Relaxed structures: amorphous Hf53Al37Nb10 oxide

A learned potential made each cell by melting and quenching, and DFT then relaxed it at 0 K.

A cell of the glass, with its volume free (Al13Hf19Nb3O65), relaxed in r2SCAN+rVV10:
100
Lattice="10.4544 0 0 0 10.4544 0 0 0 10.4544" pbc="T T T"
O 9.72 5.113 0.111
O 5.53 1.636 0.224
Hf 2.425 9.743 0.203
O 2.708 1.317 0.312
Al 6.49 3.159 0.329
O 1.912 6.177 0.302
O 6.998 6.614 0.29
O 6.263 8.997 0.416
Hf 8.217 8.27 0.544
O 0.553 0.194 0.903
O 8.032 2.375 0.864
O 4.618 6.468 0.988
Al 5.626 0.049 1.132
Nb 3.296 5.119 1.088
Al 0.337 5.949 1.25
O 4.06 9.799 1.437
O 9.966 7.556 1.452
Hf 1.348 2.099 1.596
O 1.473 4.171 1.743
O 6.367 4.217 1.713
O 8.954 9.908 1.839
O 1.939 8.803 2
Al 0.197 9.156 2.171
Hf 6.286 6.242 2.387
O 3.216 2.361 2.57
O 9.974 2.47 2.601
O 6.487 0.095 2.708
Hf 8.132 3.463 2.74
O 8.217 5.481 2.88
O 7.691 7.863 2.926
Al 3.535 8.862 2.941
O 3.219 5.363 3.047
O 0.33 5.894 3.059
O 4.866 7.642 3.247
Al 7.936 9.618 3.206
Al 9.273 6.885 3.452
O 1.264 1.006 3.572
Al 1.614 4.837 3.592
O 10.235 8.49 3.842
O 4.164 10.426 3.826
O 6.753 2.633 3.93
O 5.555 5.238 3.973
Nb 3.072 1.443 4.145
Al 0.048 2.341 4.332
O 2.667 8.107 4.384
Hf 6.048 0.741 4.637
O 1.639 3.299 4.626
O 9.211 3.586 4.654
O 8.027 10.441 4.74
Hf 4.006 6.52 4.755
O 4.566 2.351 5.045
Al 5.72 3.784 4.953
O 1.93 5.783 5.225
O 9.369 6.552 5.288
Hf 0.942 7.721 5.443
O 10.294 1.442 5.844
O 5.639 6.934 5.919
O 2.979 0.316 6.034
O 5.66 9.583 6.027
O 6.911 4.301 6.203
O 4.215 4.748 6.169
Hf 8.91 4.822 6.211
O 6.909 1.513 6.37
Hf 2.25 4.19 6.546
O 0.64 9.361 6.543
Hf 8.681 0.597 6.697
O 0.249 3.958 6.88
O 3.118 7.801 6.929
Nb 6.762 8.007 6.902
O 8.41 9.062 7.012
Hf 1.366 0.765 7.123
Hf 4.088 9.552 7.415
O 0.601 7.013 7.467
O 2.374 2.507 7.71
Hf 5.654 5.006 7.795
O 7.245 6.381 7.835
Al 6.36 1.77 8.002
O 5.159 3.061 8.116
O 10.198 0.423 8.306
O 8.934 4.655 8.259
Hf 10.062 8.628 8.35
O 5.087 0.61 8.357
O 2.051 5.022 8.39
O 5.788 8.465 8.365
O 2.628 0.103 8.603
O 7.993 1.53 8.599
Hf 2.418 7.033 8.665
O 4.49 6.226 8.871
Hf 0.245 4.191 8.996
Hf 3.766 1.956 9.213
O 8.989 7.263 9.369
O 6.769 4.347 9.483
Al 8.099 5.667 9.517
O 1.181 8.476 9.562
O 3.7 8.466 9.592
O 8.758 9.663 9.735
Al 5.271 7.584 10.02
O 0.286 2.523 10.106
Hf 9.257 1.061 10.277
O 3.733 3.745 10.417

A cell of the glass, with its volume free (Al12Hf18Nb4O64), relaxed in r2SCAN+rVV10:
98
Lattice="10.6061 0 0 0 10.6061 0 0 0 10.6061" pbc="T T T"
O 6.179 8.863 0.119
O 2.726 3.397 0.21
O 0.622 10.471 0.291
Hf 6.606 5.122 0.478
Al 5.237 10.464 0.64
O 0.484 2.569 0.73
Hf 9.04 2.835 0.882
O 5.046 6.41 0.939
Al 4.174 2.873 1.143
O 10.129 4.823 1.076
Al 2.192 10.059 1.084
Hf 10.109 8.937 1.247
O 2.158 5.814 1.467
O 7.731 6.531 1.46
O 4.848 1.351 1.554
O 1.529 8.525 1.551
Hf 6.323 7.992 1.87
Hf 1.449 3.92 2.039
O 7.641 4.017 2.038
O 8.142 9.123 2.134
O 5.042 9.561 2.236
O 8.341 1.583 2.4
O 10.239 7.355 2.538
O 2.598 0.299 2.636
O 3.476 3.567 2.643
Al 1.404 7.024 2.565
Hf 9.167 5.666 2.757
O 10.466 10.305 3.1
O 0.616 5.255 3.447
O 0.796 2.658 3.477
Hf 4.572 0.453 3.59
O 5.602 7.297 3.734
Hf 8.515 10.36 3.7
Hf 7.52 2.81 3.772
O 2.427 7.537 3.838
O 5.536 2.209 3.986
Hf 1.264 0.791 4.066
O 9.055 4.117 4.146
O 6.522 10.576 4.128
O 6.191 4.482 4.248
O 8.166 6.614 4.29
Hf 4.206 3.649 4.623
O 3.19 1.53 5.046
O 8.567 1.478 5.01
Nb 6.602 6.13 5.019
Hf 3.909 7.678 4.968
Hf 0.249 4.023 5.203
O 4.445 9.637 5.155
O 2.339 4.073 5.278
O 8.331 9.258 5.341
O 4.244 5.674 5.459
O 1.467 10.207 5.73
Hf 6.489 9.593 5.904
O 0.572 1.941 5.954
O 5.876 7.635 6.231
Al 9.473 1.749 6.493
O 0.641 5.424 6.54
O 4.824 3.39 6.572
O 2.655 7.445 6.632
O 9.193 3.483 6.704
O 7.102 5.617 6.835
Al 1.647 8.87 6.844
Hf 2.57 5.325 6.877
Hf 2.345 1.197 7.032
O 0.096 8.537 7.576
O 6.693 10.585 7.592
O 2.239 3.28 7.77
O 9.129 0.813 7.907
Al 6.216 6.978 7.925
O 2.63 9.903 7.911
Hf 8.204 4.432 8.17
O 6.8 2.796 8.272
O 7.563 8.179 8.265
O 3.993 1.616 8.377
Nb 4.865 3.219 8.372
O 3.987 5.069 8.52
O 5.076 8.426 8.46
O 9.342 6.071 8.643
O 0.968 1.334 8.73
Nb 9.426 8.003 8.748
Al 7.501 1.195 8.787
Al 3.533 8.994 9.127
Al 6.426 9.446 9.061
O 10.162 3.78 9.191
O 6.565 5.785 9.188
Nb 1.272 3.138 9.448
Al 10.145 0.476 9.51
O 1.493 5.209 9.505
O 2.802 7.54 9.674
O 6.276 0.478 9.898
O 9.202 9.515 9.89
Al 10.435 5.572 10.039
O 8.756 1.431 10.164
O 8.013 4 10.172
Hf 3.336 5.891 10.412
O 10.265 7.353 10.429
O 5.197 3.694 10.576
O 3.583 10.065 10.563

A cell of the glass, with its volume free (Al12Hf18Nb4O64), relaxed in r2SCAN+rVV10:
98
Lattice="10.462 0 0 0 10.462 0 0 0 10.462" pbc="T T T"
O 5.193 3.257 0.101
O 2.272 3.123 0.178
O 7.58 4.662 0.198
O 7.944 9.659 0.327
Al 7.287 6.39 0.431
O 5.346 5.93 0.543
Hf 3.844 1.708 0.633
Al 8.707 3.316 0.598
O 0.814 6.315 0.601
Hf 3.641 7.135 1.178
Hf 1.063 4.448 1.311
Hf 1.358 9.873 1.29
O 5.009 0.109 1.409
Al 4.919 4.341 1.536
Al 9.836 7.073 1.552
O 8.343 2.004 1.797
O 10.122 8.852 1.82
Hf 8.744 0.021 1.924
O 0.158 0.951 1.912
O 9.643 4.058 1.95
O 7.958 6.935 2.038
O 2.733 0.643 2.24
O 2.62 8.558 2.216
O 4.048 2.875 2.281
O 3.471 5.452 2.338
O 5.168 7.931 2.408
O 7.11 9.79 2.85
O 1.335 3.271 2.896
O 0.159 6.184 2.907
O 5.902 4.559 3.012
Hf 9.921 2.502 3.25
Hf 4.093 9.667 3.226
Hf 6.983 7.815 3.566
Hf 2.832 2.124 3.781
O 6.339 1.854 3.938
O 8.913 0.803 4.068
Al 6.716 3.537 4.179
Hf 4.304 5.384 4.278
O 3.844 0.639 4.546
O 8.458 3.553 4.464
Al 10.256 5.902 4.545
Nb 7.129 0.364 4.66
O 5.731 9.301 4.729
O 5.89 6.638 4.781
O 0.956 1.719 4.86
O 3.393 3.699 4.87
O 8.206 8.95 4.871
O 8.605 6.538 5.037
O 3.382 8.427 4.973
O 0.305 4.41 5.383
O 0.387 9.584 5.423
O 2.793 5.952 5.479
O 0.525 7.179 5.547
O 5.88 4.273 5.651
Al 2.215 7.532 5.936
Al 9.273 3.756 6.067
Nb 9.478 8.292 6.118
Al 4.765 8.677 6.083
Nb 0.314 0.72 6.369
O 6.594 0.788 6.427
Hf 7.029 6.044 6.518
O 9.272 2.101 6.651
Hf 2.206 4.223 6.655
O 3.9 2.413 7.083
O 8.369 4.744 7.101
O 5.275 7.328 7.13
O 9.132 10.117 7.137
Al 5.097 3.725 7.211
O 4.326 9.924 7.215
O 7.872 7.72 7.257
Al 5.017 1.093 7.516
O 1.614 0.228 7.587
O 1.139 2.724 7.643
O 3.829 4.923 7.66
O 2.497 7.89 7.679
O 1.164 5.402 7.853
O 6.202 2.524 8.035
O 10.207 8.023 8.01
Hf 8.013 1.284 8.075
O 6.147 5.03 8.335
Hf 2.92 9.668 8.731
O 6.976 10.119 8.664
Hf 4.701 6.443 8.84
Hf 8.454 8.549 9.024
Hf 1.09 6.883 9.095
O 9.942 1.006 9.225
O 4.603 0.629 9.348
Nb 0.925 2.143 9.389
Al 6.596 3.648 9.493
O 7.911 2.448 9.703
O 6.648 7.634 9.712
O 2.989 6.236 9.906
O 4.263 8.423 9.95
O 1.569 8.74 10.054
O 2.166 0.68 10.161
O 10.342 3.531 10.19
O 9.061 7.077 10.282
Hf 5.888 9.634 10.312

A cell of the glass, with its volume free (Al13Hf18Nb3O63), relaxed in r2SCAN+rVV10:
97
Lattice="10.5818 0 0 0 10.5818 0 0 0 10.5818" pbc="T T T"
Hf 1.635 2.427 0.057
Hf 10.414 7.882 0.434
O 7.758 7.957 0.47
O 8.547 3.511 0.577
O 3.221 5.49 0.603
O 10.485 1.653 0.677
O 5.764 2.663 0.735
O 6.32 4.992 0.777
Al 2.837 10.422 0.887
O 8.17 0.87 1.045
Hf 2.991 7.525 1.032
Hf 6.151 0.767 1.13
O 9.626 6.095 1.11
O 5.107 7.234 1.172
O 1.471 9.244 1.161
O 3.068 3.052 1.514
Hf 4.605 4.366 1.711
O 4.273 0.347 1.943
O 1.813 1.005 1.869
O 1.246 6.953 1.986
O 9.596 8.83 2.135
Hf 9.216 2.402 2.162
Al 7.935 8.271 2.182
O 0.231 3.663 2.272
O 6.497 9.266 2.675
Hf 0.189 5.533 2.81
Hf 0.521 10.083 2.847
O 3.461 8.135 2.905
O 7.368 6.811 3.009
O 6.653 1.163 3.15
Hf 3.266 1.693 3.117
Hf 5.431 7.517 3.308
O 4.465 5.689 3.435
O 4.754 3.202 3.463
O 10.22 1.196 3.6
O 8.315 3.366 3.614
O 2.174 10.248 3.977
Al 6.042 10.329 4.13
O 9.417 5.929 4.259
Hf 6.659 2.758 4.393
Al 3.036 8.831 4.469
O 10.272 9.093 4.535
O 1.23 5.281 4.558
O 4.7 0.925 4.728
Al 7.691 6.03 4.762
O 4.818 8.974 4.823
O 2.164 2.136 4.875
O 6.462 4.716 4.906
Al 0.398 1.934 5.043
Al 4.723 4.969 5.051
O 7.559 10.119 5.096
O 6.519 7.296 5.235
O 2.332 7.923 5.749
Nb 10.454 5.164 5.843
Nb 9.198 9.764 5.819
O 10.383 3.323 5.909
O 10.568 0.652 6.203
Hf 3.696 1.64 6.232
O 6.985 2.026 6.169
O 4.066 3.655 6.154
O 8.553 5.66 6.489
O 4.581 5.998 6.527
Hf 5.444 7.941 6.81
O 8.834 8.277 6.896
O 2.654 0.336 7.309
O 0.714 5.992 7.28
O 5.695 9.906 7.331
Hf 1.946 7.605 7.615
Al 0.947 0.374 7.678
Hf 6.749 1.029 7.819
O 4.78 1.731 7.934
O 0.614 9.213 7.869
Nb 4.135 4.469 7.98
Al 8.332 6.466 8.04
O 3.78 8.433 7.99
O 8.616 10.553 7.988
O 6.652 7.203 8.316
O 3.084 5.984 8.479
Al 9.484 8.963 8.487
Hf 4.146 10.284 8.849
O 0.444 1.533 8.872
O 5.658 4.395 8.948
O 2.822 3.645 9.129
O 9.528 7.31 9.105
O 7.618 2.245 9.172
O 8.086 5.253 9.414
O 5.906 0.113 9.808
Hf 9.235 1.032 9.849
Al 2.039 5.336 9.805
O 2.854 0.905 10.033
O 1.517 7.139 9.959
O 0.582 4.349 10.128
O 9.786 9.671 10.087
Al 6.956 3.653 10.21
Hf 6.484 6.712 10.373
Al 9.48 4.835 10.494
O 3.671 9.141 10.512
